Relaxed structures from a DFT study of gaseous Ni(CO)2(PH3); name: dicarbonyl(phosphine)nickel

They can include metastable forms and fragments. An ion may have rearranged or come apart. Learned potentials proposed many of the starting structures.

The neutral form of Ni(CO)2(PH3) (2 C, 3 H, 1 Ni, 2 O and 1 P atoms, singlet), relaxed in ωB97X-D3(BJ):
9
pbc="F F F"
Ni -0.339 0.537 -0.31
C 0.142 2.191 0.167
O 0.438 3.252 0.454
C -1.51 0.187 -1.614
O -2.256 -0.015 -2.451
P 0.61 -1.133 0.716
H 1.851 -1.536 0.182
H 1.025 -1.062 2.062
H 0.04 -2.421 0.795

The cation of Ni(CO)2(PH3) (2 C, 3 H, 1 Ni, 2 O and 1 P atoms, charge +1, doublet), relaxed in ωB97X-D3(BJ):
9
pbc="F F F"
Ni -0.482 -0.456 -0.009
C -0.886 0.521 -1.636
O -1.096 1.105 -2.568
C -1.882 -1.801 -0.002
O -2.695 -2.569 -0.012
P 1.375 0.581 0.878
H 1.257 1.951 1.157
H 2.538 0.567 0.093
H 1.871 0.101 2.099

The anion of Ni(CO)2(PH3) (2 C, 3 H, 1 Ni, 2 O and 1 P atoms, charge -1, doublet), relaxed in ωB97X-D3(BJ):
9
pbc="F F F"
Ni -0.313 0.594 -0.368
C 0.208 2.191 0.15
O 0.559 3.24 0.518
C -1.515 0.133 -1.566
O -2.316 -0.201 -2.345
P 0.595 -1.037 0.627
H 1.912 -1.513 0.343
H 0.829 -1.06 2.033
H 0.041 -2.347 0.608
